Relaxed structures: P63/m Si3N4(10-10) on I-42d ZnSnP2(110)

4 cells of Si3N4(10-10) on 2 of ZnSnP2(110), with [1-210] along [1-10]; the film is strained by +4.8% and −2.8% in the plane and −1.3% along its normal. The learned potential PET-MAD placed the film on the substrate, for up to three pairs of terminations. DFT then relaxed up to 6 Å on each side of the interface, with the rest of the substrate held and the rest of the film rigid, and the same atoms of each slab alone.

The interface (96 N, 48 P, 72 Si, 24 Sn and 24 Zn atoms), relaxed in r2SCAN+rVV10:
264
Lattice="4.5909 6.5062 0 -9.2205 6.5062 0 0 0 56" pbc="T T F"
P -1.019 0.788 7.148
P 1.235 3.892 7.084
P -3.334 7.294 7.148
P -1.08 10.398 7.084
Zn -0.829 3.083 7.741
Sn -5.507 6.217 7.708
Sn 1.399 6.217 7.708
Zn -3.144 9.589 7.741
Zn 2.241 3.29 9.18
P -2.381 3.985 9.235
Zn -0.074 9.797 9.18
P -4.696 10.491 9.235
Sn -9.19 6.495 9.295
Sn -2.284 6.495 9.295
P -6.864 7.426 9.405
P 0.041 7.426 9.405
P -5.707 4.122 11.194
P 1.199 4.122 11.194
Sn -1.162 3.244 11.31
Zn -5.755 6.502 11.32
Zn 1.151 6.502 11.32
Sn -3.476 9.75 11.31
P -3.501 7.238 11.393
P 3.405 7.238 11.393
P -6.97 7.248 13.206
P -0.065 7.248 13.206
Zn 0 0 13.293
Sn -4.61 3.253 13.293
Sn 2.296 3.253 13.293
Zn -2.315 6.506 13.293
P -2.26 4.138 13.38
P -4.575 10.644 13.38
P -1.102 0.884 15.197
P -3.417 7.391 15.197
Zn -1.157 3.253 15.284
Sn -5.768 6.506 15.284
Sn 1.138 6.506 15.284
Zn -3.472 9.759 15.284
P 1.093 3.995 15.371
P -1.222 10.502 15.371
P -2.36 3.995 17.188
P -4.675 10.502 17.188
Sn 0 0 17.275
Zn -4.61 3.253 17.275
Zn 2.296 3.253 17.275
Sn -2.315 6.506 17.275
P -6.87 7.391 17.362
P 0.036 7.391 17.362
P -5.713 4.138 19.178
P 1.193 4.138 19.178
Sn -1.157 3.253 19.266
Zn -5.768 6.506 19.266
Zn 1.138 6.506 19.266
Sn -3.472 9.759 19.266
P -3.518 7.248 19.353
P 3.388 7.248 19.353
P -6.97 7.248 21.169
P -0.065 7.248 21.169
Zn 0 0 21.256
Sn -4.61 3.253 21.256
Sn 2.296 3.253 21.256
P -2.26 4.138 21.343
Zn -2.315 6.506 21.256
P -4.575 10.644 21.343
P -1.102 0.884 23.16
Zn -1.157 3.253 23.247
Sn -5.768 6.506 23.247
Sn 1.138 6.506 23.247
P -3.417 7.391 23.16
Zn -3.472 9.759 23.247
P 1.093 3.995 23.334
P -1.222 10.502 23.334
P -4.72 10.541 25.108
Zn -4.532 3.284 25.179
P -2.289 3.934 25.18
Sn -2.323 6.418 25.182
Zn -6.918 9.661 25.183
Sn 0.007 0.077 25.278
P 0.005 7.421 25.301
P -6.812 7.325 25.449
P 1.102 4.095 26.939
Zn 1.268 6.425 27.033
Sn -3.356 9.662 27.002
P -5.667 4.169 27.091
P -1.227 0.913 27.321
P -3.506 7.169 27.304
Sn -1.341 3.534 27.545
Zn -5.808 6.551 27.596
Zn -2.109 6.035 28.859
Zn -9.09 6.537 28.969
P 0.13 6.915 29.01
P -4.466 10.611 29.015
Sn 2.231 3.658 29.079
Sn -0.627 9.39 29.18
P -7.177 7.64 29.676
P -3.814 5.04 30.388
Si 0.503 6.676 31.238
Si -4.098 9.952 31.172
Si 2.747 4.991 31.279
Si -1.786 8.343 31.283
N -7.255 7.55 31.444
N -0.447 2.739 31.497
N -4.957 5.841 31.462
N -2.858 4.354 31.604
N 3.826 6.381 31.554
N -3.477 8.388 31.584
N -1.159 6.797 31.74
N 1.507 8.012 31.74
N -3.063 11.242 31.743
N -5.689 10.054 31.836
N 1.161 5.22 31.862
N -0.814 9.572 32.035
Si -1.357 1.492 32.093
Si -8.312 6.302 32.121
Si -3.702 2.986 32.323
Si -6.011 4.656 32.264
Si 0.257 3.814 32.544
Si -4.299 7.111 32.527
Si -1.983 5.508 32.618
Si -6.596 8.743 32.577
N 1.453 3.023 33.532
N -3.143 6.358 33.542
N -5.457 7.879 33.519
N -0.868 4.66 33.562
N -1.334 1.505 33.885
N -8.233 6.439 33.858
N -3.578 3.189 34.003
N -5.898 4.862 33.958
Si -0.164 0.744 34.857
Si -2.422 2.342 34.91
Si -4.757 4.009 34.925
Si -7.088 5.647 34.888
Si 1.594 3.223 35.243
Si -5.319 8.105 35.248
Si -0.706 4.852 35.267
Si -3.011 6.499 35.262
N 0.973 4.782 35.68
N -1.336 6.415 35.686
N -3.646 8.048 35.684
N -5.942 9.662 35.664
N 3.58 6.023 35.81
N 1.272 7.649 35.83
N -1.038 9.282 35.817
N -3.341 10.911 35.806
N 0.662 1.889 35.911
N -1.621 3.516 35.934
N -3.94 5.173 35.932
N -6.267 6.794 35.921
Si 1.921 6.127 36.309
Si -0.384 7.754 36.309
Si -2.689 9.38 36.309
Si -4.994 11.007 36.309
Si 0.542 1.737 37.642
Si -1.763 3.364 37.642
Si -4.068 4.99 37.642
Si -6.373 6.617 37.642
N 1.799 5.959 38.032
N -0.506 7.585 38.032
N -2.811 9.212 38.032
N -5.116 10.838 38.032
N -1.116 1.836 38.13
N -3.421 3.462 38.13
N -5.726 5.089 38.13
N -8.031 6.715 38.13
N 1.484 3.085 38.267
N -0.821 4.712 38.267
N -3.126 6.338 38.267
N -5.431 7.965 38.267
Si 0.855 4.639 38.696
Si -1.451 6.266 38.696
Si -3.756 7.893 38.696
Si -6.061 9.519 38.696
Si 2.619 7.118 39.059
Si 0.314 8.745 39.059
Si -1.991 10.372 39.059
Si -4.296 11.998 39.059
N 3.773 6.307 40.031
N 1.468 7.933 40.031
N -0.838 9.56 40.031
N -3.143 11.187 40.031
N 0.984 4.811 40.413
N -1.321 6.438 40.413
N -3.626 8.065 40.413
N -5.931 9.691 40.413
Si 2.138 3.999 41.385
Si -0.168 5.626 41.385
Si -2.473 7.252 41.385
Si -4.778 8.879 41.385
Si 3.902 6.479 41.748
Si 1.597 8.106 41.748
Si -0.708 9.733 41.748
Si -3.013 11.359 41.748
N -1.318 1.528 42.176
N -3.624 3.155 42.176
N -5.929 4.781 42.176
N -8.234 6.408 42.176
N 1.282 2.775 42.313
N -1.023 4.402 42.313
N -3.329 6.028 42.313
N -5.634 7.655 42.313
N 2.957 5.159 42.412
N 0.652 6.785 42.412
N -1.653 8.412 42.412
N -3.958 10.039 42.412
Si -0.374 2.874 42.803
Si -2.679 4.501 42.803
Si -4.984 6.127 42.803
Si -7.29 7.754 42.803
Si 2.837 4.99 44.135
Si 0.532 6.617 44.135
Si -1.773 8.243 44.135
Si -4.078 9.87 44.135
N -0.497 2.707 44.531
N -2.802 4.333 44.531
N -5.107 5.96 44.531
N -7.412 7.587 44.531
N 1.186 5.097 44.632
N -1.119 6.724 44.632
N -3.424 8.35 44.632
N -5.729 9.977 44.632
N 3.786 6.333 44.753
N 1.481 7.96 44.753
N -0.824 9.586 44.753
N -3.129 11.213 44.753
Si -1.437 1.377 45.178
Si -3.742 3.003 45.178
Si -6.047 4.63 45.178
Si -8.352 6.256 45.178
Si 0.324 3.873 45.551
Si -1.981 5.499 45.551
Si -4.286 7.126 45.551
Si -6.591 8.752 45.551
N 1.495 3.086 46.524
N -0.81 4.712 46.524
N -3.115 6.339 46.524
N -5.421 7.965 46.524
N -1.348 1.504 46.906
N -3.653 3.131 46.906
N -5.958 4.757 46.906
N -8.263 6.384 46.906
Si -0.08 0.853 47.88
Si -2.386 2.48 47.88
Si -4.691 4.106 47.88
Si -6.996 5.733 47.88
Si 1.503 3.096 48.278
Si -0.802 4.722 48.278
Si -3.107 6.349 48.278
Si -5.412 7.975 48.278
N 0.928 4.729 48.698
N 3.532 5.973 48.724
Si 1.875 6.071 48.727
N -1.377 6.355 48.698
N 1.227 7.599 48.724
Si -0.43 7.697 48.727
N -3.682 7.982 48.698
N -1.078 9.226 48.724
Si -2.735 9.324 48.727
N -5.987 9.608 48.698
N -3.383 10.853 48.724
Si -5.04 10.95 48.727
N 0.636 1.875 48.943
N -1.669 3.502 48.943
N -3.974 5.128 48.943
N -6.279 6.755 48.943

The strained slab of P63/m Si3N4(10-10) alone (96 N and 72 Si atoms), relaxed in r2SCAN+rVV10:
168
Lattice="4.5909 6.5062 0 -9.2205 6.5062 0 0 0 30.72" pbc="T T F"
N -0.459 2.735 6.637
N -2.764 4.362 6.637
N -5.069 5.988 6.637
N -7.374 7.615 6.637
N 1.233 5.132 6.828
N -1.072 6.758 6.828
N -3.377 8.385 6.828
N -5.683 10.012 6.828
Si 2.893 5.039 6.869
N 3.842 6.382 6.887
Si 0.588 6.665 6.869
N 1.536 8.009 6.887
Si -1.717 8.292 6.869
N -0.769 9.635 6.887
Si -4.022 9.918 6.869
N -3.074 11.262 6.887
Si -1.314 1.523 7.29
Si -3.619 3.149 7.29
Si -5.924 4.776 7.29
Si -8.229 6.402 7.29
Si 0.255 3.746 7.688
Si -2.05 5.373 7.688
Si -4.356 6.999 7.688
Si -6.661 8.626 7.688
N 1.542 3.124 8.669
N -0.763 4.75 8.669
N -3.069 6.377 8.669
N -5.374 8.003 8.669
N -1.319 1.516 9.054
N -3.624 3.142 9.054
N -5.929 4.769 9.054
N -8.234 6.395 9.054
Si -0.144 0.733 10.022
Si -2.45 2.36 10.022
Si -4.755 3.986 10.022
Si -7.06 5.613 10.022
Si 1.618 3.232 10.396
Si -0.688 4.858 10.396
Si -2.993 6.485 10.396
Si -5.298 8.111 10.396
N 0.985 4.781 10.835
N -1.32 6.408 10.835
N -3.626 8.034 10.835
N -5.931 9.661 10.835
N 3.584 6.016 10.951
N 1.279 7.643 10.951
N -1.026 9.269 10.951
N -3.331 10.896 10.951
N 0.677 1.899 11.05
N -1.628 3.526 11.05
N -3.934 5.152 11.05
N -6.239 6.779 11.05
Si 1.934 6.123 11.447
Si -0.371 7.749 11.447
Si -2.676 9.376 11.447
Si -4.981 11.002 11.447
Si 0.555 1.733 12.779
Si -1.751 3.359 12.779
Si -4.056 4.986 12.779
Si -6.361 6.612 12.779
N 1.812 5.954 13.17
N -0.493 7.581 13.17
N -2.798 9.207 13.17
N -5.104 10.834 13.17
N -1.103 1.831 13.267
N -3.408 3.458 13.267
N -5.713 5.084 13.267
N -8.018 6.711 13.267
N 1.496 3.081 13.404
N -0.809 4.707 13.404
N -3.114 6.334 13.404
N -5.419 7.96 13.404
Si 0.867 4.635 13.834
Si -1.438 6.261 13.834
Si -3.743 7.888 13.834
Si -6.048 9.515 13.834
Si 2.632 7.114 14.197
Si 0.327 8.741 14.197
Si -1.978 10.367 14.197
Si -4.283 11.994 14.197
N 3.785 6.302 15.169
N 1.48 7.929 15.169
N -0.825 9.556 15.169
N -3.13 11.182 15.169
N 0.997 4.807 15.551
N -1.308 6.434 15.551
N -3.613 8.06 15.551
N -5.918 9.687 15.551
Si 2.15 3.995 16.522
Si -0.155 5.622 16.522
Si -2.46 7.248 16.522
Si -4.765 8.875 16.522
Si 3.915 6.475 16.886
Si 1.609 8.102 16.886
Si -0.696 9.728 16.886
Si -3.001 11.355 16.886
N -1.306 1.524 17.314
N -3.611 3.15 17.314
N -5.916 4.777 17.314
N -8.221 6.404 17.314
N 1.294 2.77 17.451
N -1.011 4.397 17.451
N 2.97 5.154 17.549
N -3.316 6.024 17.451
N 0.665 6.781 17.549
N -5.621 7.65 17.451
N -1.64 8.408 17.549
N -3.945 10.034 17.549
Si -0.362 2.87 17.941
Si -2.667 4.496 17.941
Si -4.972 6.123 17.941
Si -7.277 7.749 17.941
Si 2.85 4.986 19.273
Si 0.545 6.612 19.273
Si -1.76 8.239 19.273
Si -4.065 9.866 19.273
N -0.484 2.703 19.669
N -2.789 4.329 19.669
N -5.095 5.956 19.669
N -7.4 7.582 19.669
N 1.199 5.093 19.77
N -1.106 6.719 19.77
N -3.412 8.346 19.77
N -5.717 9.973 19.77
N 3.799 6.329 19.891
N 1.494 7.955 19.891
N -0.811 9.582 19.891
N -3.116 11.208 19.891
Si -1.424 1.372 20.315
Si -3.73 2.999 20.315
Si -6.035 4.625 20.315
Si -8.34 6.252 20.315
Si 0.337 3.868 20.689
Si -1.969 5.495 20.689
Si -4.274 7.121 20.689
Si -6.579 8.748 20.689
N 1.507 3.081 21.662
N -0.798 4.708 21.662
N -3.103 6.334 21.662
N -5.408 7.961 21.662
N -1.335 1.5 22.044
N -3.64 3.126 22.044
N -5.946 4.753 22.044
N -8.251 6.379 22.044
Si -0.068 0.849 23.018
Si -2.373 2.475 23.018
Si -4.678 4.102 23.018
Si -6.983 5.729 23.018
Si 1.516 3.091 23.416
Si -0.79 4.718 23.416
Si -3.095 6.344 23.416
Si -5.4 7.971 23.416
N 0.941 4.724 23.836
N -1.365 6.351 23.836
N -3.67 7.978 23.836
N -5.975 9.604 23.836
N 3.545 5.968 23.862
Si 1.887 6.066 23.865
N 1.239 7.595 23.862
Si -0.418 7.693 23.865
N -1.066 9.222 23.862
Si -2.723 9.319 23.865
N -3.371 10.848 23.862
Si -5.028 10.946 23.865
N 0.649 1.871 24.081
N -1.657 3.497 24.081
N -3.962 5.124 24.081
N -6.267 6.75 24.081
